Relaxed structures: amorphous B42Si30N19O9 at 2.638 g/cm³

A learned potential made each cell by melting and quenching, and DFT then relaxed it at 0 K.

A cell of the glass, at a fixed density (B41N19O9Si29), relaxed in r2SCAN+rVV10:
98
Lattice="10.1634 0 0 0 10.1634 0 0 0 10.1634" pbc="T T T"
N 0.681 0.754 0.144
B 3.391 1.236 0.08
Si 6.481 1.711 0.109
B 4.928 3.797 0.135
B 1.611 7.27 0.262
B 8.851 3.072 0.531
B 9.927 7.56 0.513
B 4.38 8.003 0.499
N 7.421 3.242 1.019
B 7.391 4.806 1.001
B 3.215 6.851 1.158
B 2.693 8.452 1.245
B 9.06 8.851 1.247
O 4.643 4.176 1.431
B 0.45 4.605 1.433
B 0.371 6.288 1.37
Si 6.002 8.672 1.375
B 6.821 0.252 1.481
Si 9.97 1.243 1.593
B 8.463 0.048 2.046
Si 3.494 1.143 2.021
B 9.732 3.415 2.007
B 9.357 7.321 2.031
O 7.043 5.512 2.101
B 7.453 3.065 2.505
Si 7.43 7.118 2.503
B 4.099 3.802 2.645
B 2.5 9.534 2.593
Si 5.635 1.074 2.868
N 3.16 2.738 2.874
Si 2.337 6.81 2.872
N 8.668 3.505 3.085
B 0.34 6.567 3.076
N 6.242 2.697 3.158
Si 1.073 0.594 3.499
N 4.651 4.43 3.913
Si 8.545 0.012 4.126
B 5.897 3.729 4.093
Si 3.569 8.996 4.226
Si 2.239 2.478 4.336
N 2.985 6.179 4.375
Si 8.517 3.974 4.735
B 10.122 6.396 4.748
Si 7.18 8.193 4.654
B 4.148 5.419 4.777
N 1.425 3.861 5.039
Si 5.357 0.421 5.11
N 6.84 4.179 5.053
B 5.315 8.575 5.109
Si 1.645 5.588 5.287
Si 9.623 8.286 5.259
N 9.024 5.521 5.404
B 0.117 10.154 5.364
N 9.332 2.687 5.536
Si 1.958 9.435 5.829
B 9.051 1.267 5.87
B 0.343 3.437 5.939
Si 3.295 1.186 6.104
N 4.669 5.615 6.26
N 8.121 7.964 6.365
Si 6.151 4.557 6.542
Si 4.728 7.538 6.623
Si 8.544 6.286 6.924
Si 6.342 1.382 6.994
N 2.185 5.898 6.99
N 5.703 3.054 7.213
Si 2.496 7.745 7.243
B 9.96 0.72 7.314
N 0.357 3.858 7.302
B 8.147 0.647 7.4
B 3.535 5.272 7.377
B 7.919 9.052 7.519
N 7.225 5.377 7.608
O 3.491 3.963 7.786
N 9.893 6.59 7.969
B 4.526 3.071 8.067
Si 0.847 5.287 8.069
O 5.502 7.573 8.102
Si 4.429 0.822 8.252
Si 0.127 2.483 8.282
O 3.785 6.167 8.849
O 7.908 8.452 8.751
B 7.935 1.635 8.867
B 6.91 5.175 9.012
B 0.158 7.644 8.966
B 1.783 8.364 8.955
Si 0.357 9.82 8.966
B 4.672 7.275 9.152
N 8.918 2.612 9.315
O 1.467 2.797 9.367
O 5.699 4.691 9.491
B 4.614 2.284 9.644
B 9.024 8.644 9.645
Si 3.351 9.482 9.642
Si 1.593 4.477 10.034
O 7.816 5.433 10.004
B 2.904 5.898 10.015
B 1.841 1.576 10.058

A cell of the glass, at a fixed density (B43N19O9Si31), relaxed in r2SCAN+rVV10:
102
Lattice="10.319 0 0 0 10.319 0 0 0 10.319" pbc="T T T"
B 4.684 1.636 0.032
Si 10.115 7.618 0.121
B 6.903 4.498 0.421
B 1.638 6.943 0.395
Si 2.535 10.264 0.362
Si 6.586 1.71 0.703
B 5.532 5.397 0.776
B 4.18 4.354 0.937
Si 2.813 8.194 1.336
Si 0.261 2.19 1.507
Si 8.613 4.804 1.504
Si 1.704 5.356 1.522
O 6.541 9.403 1.56
B 9.054 8.009 1.745
B 7.84 9.141 1.745
B 1.919 1.032 1.923
B 0.123 4.148 1.951
B 5.883 6.524 2.031
Si 5.187 8.358 1.953
B 5.082 4.934 2.383
B 3.363 4.426 2.47
B 9.303 9.63 2.481
B 6.988 1.961 2.586
Si 7.812 6.638 2.638
B 0.398 0.38 2.767
Si 8.763 1.141 2.867
Si 6.784 3.917 2.881
Si 2.789 2.554 3.041
B 2.446 5.827 3.444
B 2.336 7.706 3.381
Si 2.357 9.772 3.373
O 4.177 1.935 3.742
Si 9.559 8.079 3.738
Si 0.775 4.719 3.857
B 4.045 5.247 3.88
Si 5.746 1.536 4.011
Si 4.527 9.069 3.993
B 0.143 1.358 4.184
B 3.605 6.852 4.236
B 1.258 2.818 4.431
B 1.058 8.4 4.469
B 8.272 6.837 4.603
B 0.936 10.222 4.711
O 5.566 10.299 4.698
B 9.911 2.713 4.778
Si 7.189 3.738 5.217
Si 9.474 5.465 5.314
B 4.823 7.628 5.261
N 6.311 2.259 5.486
N 8.98 3.515 5.551
Si 2.864 0.46 5.719
Si 6.784 7.256 5.813
O 8.806 9.77 5.764
Si 4.097 4.975 5.994
B 3.536 6.864 6.024
B 10.127 10.037 6.003
B 4.91 0.218 6.135
Si 1.8 7.719 6.245
Si 2.014 2.624 6.261
B 5.671 1.684 6.642
Si 6.327 5.215 6.721
N 2.574 9.333 6.839
B 7.966 9.602 6.844
N 3.115 3.787 6.881
N 9.893 5.287 7.026
Si 4.273 8.707 6.956
N 7.228 8.412 7.104
Si 9.658 3.596 7.252
N 0.308 10.091 7.363
N 0.731 2.623 7.464
B 1.724 10.1 7.667
O 8.007 0.288 7.772
N 1.138 7.138 7.751
O 5.759 2.396 7.854
B 10.283 6.311 7.995
N 7.204 4.904 8.195
B 2.912 4.111 8.294
N 8.641 2.906 8.453
B 6.734 8.402 8.469
B 7.459 3.597 8.734
O 3.106 5.385 8.685
B 0.246 9.88 8.781
Si 2.462 6.903 8.949
B 4.09 8.08 8.879
B 7.317 0.271 8.972
Si 1.259 2.101 9.017
N 1.633 0.265 9.101
N 6.202 9.678 9.054
B 5.494 2.555 9.201
N 9.504 6.452 9.213
N 2.614 3.059 9.326
Si 7.862 5.975 9.372
N 6.868 7.339 9.421
B 4.825 9.534 9.356
B 8.944 1.955 9.535
O 9.93 9.098 9.62
N 6.62 3.266 9.923
O 4.098 0.31 9.986
N 7.873 1.054 10.014
Si 5.278 6.999 10.036
N 10.253 2.019 10.109
B 3.764 3.014 10.306

A cell of the glass, at a fixed density (B41N19O9Si29), relaxed in r2SCAN+rVV10:
98
Lattice="10.1634 0 0 0 10.1634 0 0 0 10.1634" pbc="T T T"
Si 1.877 7.867 0.009
B 5.825 3.466 0.107
B 9.625 4.348 0.1
B 2.312 5.353 0.057
B 1.118 1.793 0.48
B 4.055 3.513 0.555
B 9.004 7.504 0.622
Si 7.298 2.167 0.658
Si 0.098 0.049 0.83
Si 6.201 10.107 0.849
B 3.916 5.386 0.91
N 1.611 9.327 0.858
Si 7.213 6.541 1.247
N 2.275 1.524 1.285
B 2.361 6.363 1.305
O 9.623 4.617 1.511
B 2.446 0.098 1.553
B 5.173 4.204 1.585
B 3.182 2.626 1.829
Si 0.523 6.041 2.207
B 3.706 6.557 2.249
Si 5.432 7.774 2.227
N 7.851 2.323 2.374
B 9.042 7.186 2.357
O 3.318 9.804 2.469
N 9.804 0.109 2.572
O 2.496 3.601 2.645
Si 8.889 3.668 2.8
O 5.692 3.981 2.793
B 6.029 9.61 2.811
O 4.246 2.028 2.886
B 1.31 3.82 3.193
N 0.207 2.896 3.295
Si 8.975 8.95 3.295
Si 4.39 0.419 3.429
O 0.917 5.14 3.501
Si 8.026 5.768 3.621
B 5.117 3.048 3.735
B 4.149 6.941 3.739
N 7.316 9.727 3.691
Si 0.023 1.289 3.828
Si 7.44 1.416 3.824
Si 5.955 6.67 4.538
N 6.09 2.13 4.59
O 4.347 3.84 4.608
N 1.298 0.676 4.776
N 8.799 1.469 4.858
N 9.64 8.711 4.883
N 3.707 0.462 5.016
Si 2.918 7.749 5.115
B 2.498 1.347 5.205
Si 6.779 8.8 5.229
Si 1.065 9.184 5.346
N 2.537 2.661 5.798
B 3.763 3.509 5.759
O 1.871 4.931 5.792
Si 8.526 6.13 5.856
B 8.722 8.139 5.942
B 2.283 6.176 6.188
B 4.139 9.948 6.22
Si 5.941 2.222 6.355
Si 8.606 1.073 6.535
B 1.798 3.733 6.489
N 3.649 8.599 6.587
Si 6.324 5.78 6.696
B 7.845 9.405 6.855
N 4.996 0.753 7.089
N 0.866 9.341 7.102
N 7.458 2.202 7.197
Si 4.836 4.027 7.342
N 10.069 1.407 7.433
Si 9.31 4.743 7.419
B 1.067 0.562 7.553
N 2.511 6.479 7.568
Si 6.053 9.521 7.69
B 3.179 7.813 7.781
Si 9.652 8.568 7.85
O 2.273 1.044 8.015
B 8.196 3.216 8.022
B 1.074 3.906 8.033
B 9.905 2.625 8.18
Si 3.83 1.284 8.538
B 2.344 5.317 8.503
Si 6.16 6.911 8.69
B 4.532 3.119 9.105
N 3.249 8.281 9.137
B 8.153 4.59 9.21
B 9.601 5.759 9.209
B 3.775 4.798 9.399
B 0.934 4.779 9.465
B 0.011 7.363 9.455
Si 4.479 9.461 9.505
B 8.834 2.927 9.604
B 0.549 3.068 9.667
B 5.063 5.839 9.805
B 9.267 8.898 9.823
Si 7.38 8.466 9.886
B 6.692 5.083 10.043

A cell of the glass, at a fixed density (B43N19O9Si31), relaxed in r2SCAN+rVV10:
102
Lattice="10.319 0 0 0 10.319 0 0 0 10.319" pbc="T T T"
B 3.897 7.108 0.004
N 4.035 5.597 0.077
O 0.908 6.58 0.12
N 5.25 7.939 0.247
N 1.527 4.228 0.783
Si 3.018 0.378 0.948
N 8.168 0.911 0.884
O 8.794 4.924 0.931
B 8.49 2.291 1.016
Si 6.47 6.818 0.987
B 1.218 5.629 1.052
B 4.515 4.975 1.293
O 3.343 7.713 1.529
Si 4.531 9.02 1.458
Si 8.127 8.282 1.632
Si 0.976 10.025 1.736
N 3.982 3.693 1.83
N 5.707 5.547 1.873
B 7.632 10.236 1.913
Si 5.286 2.571 2.054
Si 2.282 3.38 2.124
B 8.853 4.327 2.164
N 8.948 2.854 2.256
N 1.252 6.231 2.385
Si 1.856 7.848 2.418
B 2.152 1.352 2.548
B 5.964 9.973 2.525
N 5.095 1.093 3.06
N 6.357 3.442 3.054
B 6.075 4.836 3.106
N 8.909 7.84 3.15
O 8.593 0.201 3.307
N 8.793 5.164 3.313
B 3.683 0.643 3.466
N 1.819 4.205 3.629
Si 8.62 1.893 3.722
B 1.302 5.532 3.672
B 8.995 6.528 3.716
O 4.097 6.955 3.923
O 3.668 9.64 3.865
B 6.026 9.269 4.101
B 6.884 2.654 4.23
B 6.003 1.231 4.318
N 5.971 5.504 4.337
B 5.397 6.816 4.267
Si 9.115 9.185 4.29
B 2.41 1.586 4.363
Si 3.065 8.178 4.382
O 0.379 9.373 4.543
N 6.179 7.947 4.63
O 9.817 1.698 4.813
B 2.037 3.309 4.801
Si 8.804 4.547 4.967
N 6.086 0.025 5.092
B 0.625 6.351 5.096
N 9.427 6.359 5.188
B 3.581 2.583 5.324
N 1.9 0.66 5.468
Si 0.118 3.003 5.621
B 1.122 9.828 5.64
Si 6.621 4.888 5.807
Si 5.554 2.843 5.923
B 6.748 7.841 6.001
B 8.278 8.874 6.111
B 2.85 7.987 6.345
B 2.777 3.469 6.471
B 1.256 7.072 6.459
Si 8.635 6.926 6.714
Si 6.524 9.801 6.684
Si 2.764 1.333 6.778
B 1.439 8.812 6.966
B 6.752 6.447 7.06
B 8.626 10.075 7.229
N 9.832 2.89 7.252
B 5.732 7.909 7.49
Si 2.698 6.161 7.644
B 4.038 7.744 7.551
B 9.143 8.532 7.64
B 0.589 6.138 7.767
B 0.332 7.869 7.849
Si 8.893 1.582 7.939
Si 6.498 1.743 7.851
B 3.037 4.257 7.9
B 2.953 9.06 7.871
B 3.693 0.283 8.14
Si 10.125 4.291 8.328
Si 6.727 5.266 8.698
B 5.222 0.451 8.935
B 1.525 8.733 8.86
Si 1.882 1.376 8.969
B 2.989 7.692 9.025
Si 4.564 4.488 9.086
B 1.233 6.972 9.138
Si 6.055 8.932 9.232
Si 1.725 3.679 9.417
Si 8.352 8.71 9.441
B 3.774 1.14 9.647
Si 8.458 3.918 9.928
O 7.094 6.309 9.908
Si 9.319 0.407 9.968
Si 5.367 2.326 9.997
B 1.133 10.048 10

A cell of the glass, at a fixed density (B41N19O9Si29), relaxed in r2SCAN+rVV10:
98
Lattice="10.1634 0 0 0 10.1634 0 0 0 10.1634" pbc="T T T"
Si 7.818 7.055 0.198
Si 4.287 8.514 0.286
Si 5.581 1.779 0.361
B 2.406 6.693 0.517
B 8.968 2.083 0.556
B 7.253 4.538 0.655
B 5.865 7.117 0.723
B 5.571 5.19 0.819
B 0.943 4.725 0.987
N 2.735 7.977 1.005
B 7.344 1.918 1.152
N 1.2 0.131 1.342
B 8.291 0.416 1.253
O 1.551 5.925 1.256
O 8.962 7.007 1.354
B 8.215 3.41 1.525
Si 4.907 0.113 1.631
B 3.981 2.06 1.669
B 9.903 2.876 1.94
N 1.023 3.659 1.929
Si 9.958 0.829 2.135
Si 4.724 3.878 2.247
Si 1.815 8.909 2.159
B 9.796 6.908 2.432
Si 6.911 0.454 2.675
Si 5.947 7.457 2.686
B 7.232 2.583 2.805
N 0.43 8.068 2.894
B 8.815 3.069 3.178
N 3.406 4.594 3.216
O 9.649 5.771 3.152
Si 3.401 1.181 3.397
Si 1.872 3.828 3.443
N 2.924 9.588 3.383
N 4.365 7.467 3.458
N 10.113 0.196 3.739
B 6.102 3.502 3.698
B 6.953 6.155 3.69
B 9.757 8.931 3.726
B 3.769 8.633 4.063
Si 4.127 5.889 4.168
N 1.992 2.095 4.276
B 7.58 7.531 4.308
B 7.817 2.89 4.433
B 9.932 5.335 4.426
N 8.518 8.612 4.388
B 5.953 5.115 4.576
N 1.097 4.779 4.651
Si 7.482 10.06 4.85
Si 0.711 0.959 5.025
Si 4.831 1.891 5.185
B 7.639 6.004 5.193
B 6.116 3.537 5.329
O 9.006 5.557 5.407
N 2.975 6.374 5.359
B 2.915 2.276 5.609
N 3.96 8.802 5.598
B 1.927 5.386 5.689
B 8.279 1.627 5.856
N 1.517 9.938 5.993
N 9.751 1.651 6.093
B 7.581 3.249 6.149
B 3.053 7.599 6.071
Si 5.757 9.009 6.16
Si 3.137 0.208 6.393
B 6.478 4.78 6.378
Si 6.896 7.016 6.837
B 1.12 8.889 6.916
N 1.816 5.032 7.063
N 2.087 7.799 7.126
Si 2.288 3.332 7.222
O 8.372 7.498 7.242
B 7.404 2.166 7.49
Si 0.17 2.335 7.577
O 10.13 8.916 7.615
Si 5.999 0.647 7.718
Si 8.639 3.994 7.652
B 6.234 5.465 8.013
Si 5.723 3.229 8.055
Si 1.766 6.389 8.107
B 9.422 7.784 8.115
B 3.72 3.309 8.576
N 0.123 6.618 8.619
B 8.597 2.128 8.731
Si 3.401 10.081 8.735
B 4.561 1.66 8.83
O 6.842 9.936 8.862
B 7.83 5.275 9.145
B 9.751 1.13 9.22
Si 4.367 5.158 9.278
B 9.637 5.538 9.257
N 2.931 6.186 9.385
O 8.659 8.266 9.435
B 6.348 4.502 9.463
Si 8.288 9.901 9.628
Si 1.402 0.647 9.862
O 0.141 4.606 10.026
Si 2.981 2.303 10.133

A cell of the glass, at a fixed density (B43N19O9Si31), relaxed in r2SCAN+rVV10:
102
Lattice="10.319 0 0 0 10.319 0 0 0 10.319" pbc="T T T"
B 0.837 2.477 0.038
Si 6.617 9.303 0.011
B 9.335 7.464 0.342
N 7.111 4.863 0.415
Si 7.552 3.173 0.542
N 0.919 3.828 0.524
Si 8.511 0.199 0.569
Si 5.139 0.574 0.729
B 1.529 1.012 0.672
N 9.675 6.118 0.72
N 4.582 3.667 0.941
N 3.512 7.827 0.854
B 5.596 2.624 1.081
B 7.229 7.907 1.272
N 3.044 5.374 1.444
B 9.052 8.734 1.476
Si 6.992 5.991 1.672
B 2.979 6.84 1.725
Si 3.682 9.358 1.74
Si 1.666 4.339 1.97
B 1.92 10.213 1.961
B 4.38 4.656 2.121
B 9.586 5.699 2.124
Si 8.783 1.897 2.334
Si 1.037 1.689 2.514
N 5.641 5.363 2.546
B 7.653 8.648 2.638
B 8.8 10.015 2.633
Si 5.088 1.562 2.817
N 0.516 5.323 2.771
N 8.335 5.698 2.802
Si 0.3 8.937 2.765
N 2.114 2.967 2.905
N 2.511 7.211 3.055
O 4.361 8.761 3.195
B 5.739 4.282 3.461
B 1.367 0.074 3.593
B 3.443 2.689 3.591
N 4.181 4.081 3.624
Si 6.931 2.63 3.748
B 3.72 7.667 3.74
B 9.958 0.476 3.767
Si 1.187 6.44 3.862
N 0.088 7.77 4.067
B 7.913 9.251 4.05
Si 8.204 6.161 4.462
B 8.996 7.959 4.631
N 4.353 6.838 4.711
Si 6.144 9.095 4.804
Si 3.719 5.259 4.937
O 6.643 6.088 4.916
N 2.002 5.479 5.041
B 5.733 7.123 5.02
O 9.085 5.104 5.338
B 9.41 0.515 5.408
Si 1.997 9.807 5.409
Si 3.643 1.665 5.458
B 8.361 9.419 5.629
B 5.201 0.148 5.774
B 9.512 3.924 5.805
Si 6.097 1.902 5.912
Si 8.525 2.15 5.983
O 0.521 3.868 6.19
B 1.516 4.864 6.235
N 4.428 4.52 6.296
B 8.896 7.913 6.424
B 3.64 10.235 6.449
B 0.451 0.345 6.456
B 4.561 3.044 6.604
B 0.86 8.993 6.899
O 8.067 7.077 7.071
O 10.215 7.861 7.061
Si 6.899 10.094 7.125
B 5.338 5.164 7.186
O 5.556 6.506 7.17
Si 1.185 1.956 7.392
B 7.268 1.724 7.626
B 5.971 2.916 7.682
Si 4.215 8.855 7.88
N 6.124 4.291 8.046
Si 2.157 5.647 7.971
Si 6.799 7.113 8.121
B 2.073 8.832 8.122
B 1.05 10.221 8.069
B 2.848 0.04 8.199
Si 3.258 2.798 8.187
B 8.629 2.205 8.397
B 10.225 7.16 8.409
B 2.911 7.457 8.384
B 6.129 8.916 8.488
N 0.522 5.902 8.64
B 10.179 2.498 8.849
N 2.996 4.389 8.862
Si 7.367 5.034 9.05
B 8.852 3.634 9.25
O 9.459 7.832 9.311
Si 0.047 0.612 9.638
Si 3.241 1.162 9.788
B 3.808 7.297 9.824
Si 10.187 4.895 9.906
O 4.68 6.196 9.898
Si 3.89 4.797 10.228
